Relaxed structures: R-3 MnTiO3(10-14) on F-43m InP(110)

2 cells of MnTiO3(10-14) on 3 of InP(110), with [20-2-1] along [1-1-2]; the film is strained by −0.3% and −4.6% in the plane and +2.2% along its normal. The learned potential PET-MAD placed the film on the substrate, for up to three pairs of terminations. DFT then relaxed up to 6 Å on each side of the interface, with the rest of the substrate held and the rest of the film rigid, and the same atoms of each slab alone.

The interface (33 In, 28 Mn, 84 O, 33 P and 28 Ti atoms), relaxed in r2SCAN+rVV10:
206
Lattice="4.162 5.886 0 -8.3241 5.886 0 0 0 56" pbc="T T F"
P -2.083 4.235 7.197
P 2.079 4.235 7.197
P -2.083 10.121 7.197
In -4.165 5.468 7.858
In -0.003 5.468 7.858
In -4.165 11.354 7.858
In -2.078 2.93 9.417
In -6.24 8.816 9.417
In -2.078 8.816 9.417
P 0.002 1.466 9.517
P -4.16 7.352 9.517
P 0.002 7.352 9.517
P -2.08 4.383 11.551
P 2.082 4.383 11.551
In -4.16 5.865 11.611
In 0.002 5.865 11.611
P -2.08 10.269 11.551
In -4.16 11.752 11.611
P 0 1.472 13.657
In -2.081 2.943 13.657
In 2.081 2.943 13.657
P -4.162 7.357 13.657
P 0 7.357 13.657
In -2.081 8.829 13.657
In 0 0 15.738
P -6.243 4.414 15.738
P -2.081 4.415 15.738
P 2.081 4.415 15.738
In -4.162 5.886 15.738
In 0 5.886 15.738
P 0 1.472 17.819
In -2.081 2.943 17.819
In 2.081 2.943 17.819
P -4.162 7.357 17.819
P 0 7.357 17.819
In -2.081 8.829 17.819
In 0 0 19.9
P -6.243 4.414 19.9
P -2.081 4.415 19.9
P 2.081 4.415 19.9
In -4.162 5.886 19.9
In 0 5.886 19.9
P 0 1.472 21.981
In -2.081 2.943 21.981
In 2.081 2.943 21.981
P -4.162 7.357 21.981
P 0 7.357 21.981
In -2.081 8.829 21.981
P 2.039 4.383 24.048
P -6.212 4.479 24.027
In -4.089 5.883 24.032
In -0.017 5.887 24.038
In 4.119 5.857 24.047
P -2.06 4.363 24.11
P -4.021 7.534 25.976
In -6.299 8.613 25.984
P -0.013 7.379 26.109
P -0.095 1.368 26.186
In -1.96 9.016 26.18
In -2.101 2.938 26.259
In 0.034 5.537 27.815
In -4.074 5.997 27.914
In -4.248 11.304 27.99
P 2.028 4.008 28.097
P -6.059 4.571 28.255
P -2.168 4.402 28.37
O 0.747 6.117 29.762
O -3.494 8.917 29.879
O -4.143 6.359 30.239
O 3.456 5.54 30.324
O -0.004 3.373 30.495
O -0.95 8.319 30.478
Mn -4.826 4.409 30.639
Ti 1.43 4.43 30.651
Ti -2.69 7.498 30.828
Mn -0.593 1.532 30.923
Mn -1.873 4.17 30.91
Ti 0.199 7.057 31.215
Ti -3.945 10.045 31.2
Mn -5.818 7.097 31.261
O -5.693 9.1 31.448
O -2.406 2.237 31.524
O -1.537 6.071 31.481
O -6.514 5.151 31.56
O 1.05 5.454 32.198
O -3.166 8.368 32.342
O -3.621 4.395 32.489
O 0.627 1.448 32.557
O -0.179 7.631 33.21
O -4.361 10.607 33.188
O -1.036 3.707 33.277
O -5.199 6.679 33.272
Ti -2.8 2.771 33.509
Ti -6.974 5.695 33.57
Mn -0.749 5.653 33.615
Mn -4.903 8.634 33.702
Mn 2.15 5.397 33.94
Ti -4.065 5.347 34.013
Mn -1.934 8.326 34.018
Ti 0.071 2.434 34.054
O -1.686 1.466 34.298
O -5.842 4.415 34.329
O 1.623 3.415 34.421
O -2.537 6.34 34.411
O -3.313 3.74 35.032
O -7.483 6.672 35.073
O 0.42 5.617 35.376
O -3.719 8.563 35.384
O -0.386 3.017 36.033
O -4.548 5.96 36.033
O 2.942 4.942 36.121
O -1.22 7.885 36.121
Ti 1.181 3.977 36.4
Ti -2.981 6.92 36.4
Mn -0.909 1.014 36.461
Mn -5.071 3.957 36.461
Mn -2.149 3.672 36.817
Mn -6.311 6.615 36.817
Ti -0.078 6.596 36.878
Ti -4.24 9.539 36.878
O -1.836 5.631 37.155
O 1.491 7.556 37.243
O -5.998 8.574 37.155
O -2.671 10.499 37.243
O 0.664 4.954 37.91
O -3.497 7.897 37.91
O 0.264 0.955 38.192
O -3.898 3.898 38.192
O -1.395 3.223 38.944
O -5.557 6.166 38.944
O -0.561 7.184 38.856
O -4.723 10.127 38.856
Ti -3.156 2.258 39.223
Ti -7.318 5.201 39.223
Mn -1.084 5.181 39.284
Mn -5.246 8.124 39.284
Mn 1.838 4.896 39.64
Mn -2.324 7.839 39.64
Ti -0.253 1.934 39.701
Ti -4.415 4.877 39.701
O 2.151 6.855 39.978
O -2.011 9.798 39.978
O 1.316 2.894 40.066
O -2.846 5.837 40.066
O -3.672 3.235 40.733
O -7.834 6.178 40.733
O 0.089 5.122 41.015
O -4.073 8.065 41.015
O -0.735 2.522 41.679
O -4.898 5.465 41.679
O 2.592 4.447 41.768
O -1.57 7.39 41.768
Ti 0.831 3.482 42.046
Ti -3.331 6.425 42.046
Mn 2.903 6.405 42.107
Mn -1.259 9.348 42.107
Mn -2.499 3.177 42.463
Mn -6.661 6.12 42.463
Ti -0.428 6.101 42.524
Ti -4.59 9.044 42.524
O -2.186 5.136 42.801
O -6.348 8.079 42.801
O 1.141 7.061 42.89
O -3.021 10.004 42.89
O 0.315 4.459 43.556
O -3.847 7.402 43.556
O -0.059 0.46 43.748
O -4.221 3.403 43.748
O -1.723 2.754 44.525
O -5.885 5.697 44.525
O -0.888 6.682 44.476
O -5.05 9.625 44.476
Mn -1.415 4.705 44.824
Mn -5.577 7.648 44.824
Ti 0.672 7.633 44.812
Ti -3.49 10.576 44.812
Ti -0.545 1.483 45.241
Ti -4.707 4.426 45.241
Mn 1.489 4.363 45.231
Mn -2.673 7.306 45.231
O 1.821 6.335 45.51
O -2.341 9.278 45.51
O 0.991 2.417 45.587
O -3.171 5.36 45.587
O 0.157 8.647 46.292
O -4.005 11.59 46.292
O -0.215 4.651 46.467
O -4.377 7.594 46.467
O -1 1.939 47.267
O -5.162 4.882 47.267
O 2.275 3.982 47.357
Mn 2.415 5.941 47.409
O -1.887 6.925 47.357
Mn -1.747 8.884 47.409
Ti 0.581 2.975 47.675
Ti -3.581 5.918 47.675
Mn -2.723 2.699 47.842
Mn -6.885 5.642 47.842
Ti -0.635 5.556 47.989
Ti -4.797 8.499 47.989
O -2.509 4.607 48.345
O 0.77 6.71 48.309
O -6.671 7.55 48.345
O -3.392 9.652 48.309
O -0.011 4.064 48.968
O -4.173 7.007 48.968

The strained slab of R-3 MnTiO3(10-14) alone (28 Mn, 84 O and 28 Ti atoms), relaxed in r2SCAN+rVV10:
140
Lattice="4.162 5.886 0 -8.3241 5.886 0 0 0 33.6" pbc="T T F"
O 0.797 6.068 7.132
O -3.365 9.011 7.132
O 0.037 3.395 7.761
O 3.292 5.498 7.782
O -4.125 6.338 7.762
O -0.87 8.441 7.783
Ti 1.437 4.576 8.08
Ti -2.725 7.519 8.081
Mn -0.562 1.525 8.184
Mn -4.725 4.468 8.184
Ti 0.205 7.114 8.461
Ti -3.957 10.057 8.461
Mn -1.652 4.169 8.627
Mn -5.814 7.112 8.627
O -1.504 6.142 8.733
O -5.666 9.085 8.733
O -2.365 2.24 8.892
O -6.527 5.183 8.892
O 0.992 5.439 9.62
O -3.17 8.382 9.62
O 0.608 1.461 9.901
O -3.555 4.404 9.901
O -0.192 7.66 10.539
O -4.354 10.603 10.539
O -1.033 3.74 10.645
O -5.195 6.683 10.645
Ti -2.82 2.748 10.896
Ti -6.982 5.691 10.896
Mn -0.722 5.701 11.006
Mn -4.884 8.644 11.006
Mn 2.197 5.404 11.312
Mn -1.965 8.347 11.312
Ti 0.097 2.434 11.402
Ti -4.065 5.377 11.402
O -1.676 1.478 11.668
O -5.838 4.421 11.668
O 1.642 3.417 11.759
O -2.52 6.36 11.759
O -3.31 3.741 12.411
O -7.472 6.684 12.411
O 0.452 5.63 12.718
O -3.71 8.573 12.718
O -0.362 3.031 13.369
O -4.524 5.974 13.369
O 2.965 4.956 13.457
O -1.197 7.899 13.457
Ti 1.204 3.991 13.736
Ti -2.958 6.934 13.736
Mn -0.886 1.028 13.796
Mn -5.048 3.971 13.796
Mn -2.126 3.686 14.153
Mn -6.288 6.629 14.153
Ti -0.055 6.61 14.213
Ti -4.217 9.553 14.213
O -1.813 5.645 14.491
O -5.975 8.588 14.491
O 1.514 7.57 14.579
O -2.648 10.513 14.579
O 0.688 4.968 15.246
O -3.474 7.911 15.246
O 0.287 0.969 15.528
O -3.875 3.912 15.528
O -0.537 7.198 16.192
O -4.699 10.141 16.192
O -1.372 3.237 16.28
O -5.534 6.18 16.28
Ti -3.133 2.272 16.559
Ti -7.295 5.215 16.559
Mn -1.061 5.195 16.62
Mn -5.223 8.138 16.62
Ti -0.23 1.948 17.037
Ti -4.392 4.891 17.037
Mn 1.861 4.91 16.976
Mn -2.301 7.853 16.976
O 2.174 6.869 17.314
O -1.988 9.812 17.314
O 1.339 2.908 17.402
O -2.823 5.851 17.402
O -3.649 3.249 18.069
O -7.811 6.192 18.069
O 0.112 5.136 18.351
O -4.05 8.079 18.351
O -0.712 2.536 19.015
O -4.874 5.479 19.015
O 2.615 4.461 19.103
O -1.547 7.404 19.103
Ti 0.854 3.496 19.382
Ti -3.308 6.439 19.382
Mn 2.926 6.419 19.443
Mn -1.236 9.362 19.443
Mn -2.476 3.191 19.799
Mn -6.638 6.134 19.799
Ti -0.405 6.115 19.86
Ti -4.567 9.058 19.86
O -2.163 5.15 20.137
O -6.325 8.093 20.137
O 1.164 7.075 20.226
O -2.998 10.018 20.226
O 0.338 4.473 20.892
O -3.824 7.416 20.892
O -0.036 0.474 21.084
O -4.198 3.417 21.084
O -0.865 6.696 21.812
O -5.027 9.639 21.812
O -1.699 2.768 21.861
O -5.861 5.711 21.861
Ti 0.695 7.647 22.148
Ti -3.467 10.59 22.148
Mn -1.392 4.719 22.16
Mn -5.554 7.662 22.16
Ti -0.522 1.498 22.576
Ti -4.684 4.441 22.576
Mn 1.513 4.378 22.567
Mn -2.649 7.321 22.567
O 1.845 6.349 22.846
O -2.317 9.292 22.846
O 1.014 2.431 22.923
O -3.148 5.374 22.923
O 0.18 8.661 23.628
O -3.982 11.604 23.628
O -0.192 4.665 23.802
O -4.354 7.608 23.802
O -0.977 1.953 24.603
O -5.139 4.896 24.603
O 2.298 3.996 24.693
Mn 2.438 5.955 24.744
O -1.864 6.939 24.693
Mn -1.724 8.898 24.744
Ti 0.604 2.989 25.011
Ti -3.558 5.932 25.011
Mn -2.7 2.713 25.178
Mn -6.862 5.656 25.178
Ti -0.611 5.57 25.325
Ti -4.773 8.513 25.325
O 0.794 6.724 25.645
O -3.369 9.667 25.645
O -2.486 4.621 25.681
O -6.648 7.564 25.681
O 0.013 4.078 26.304
O -4.15 7.021 26.304
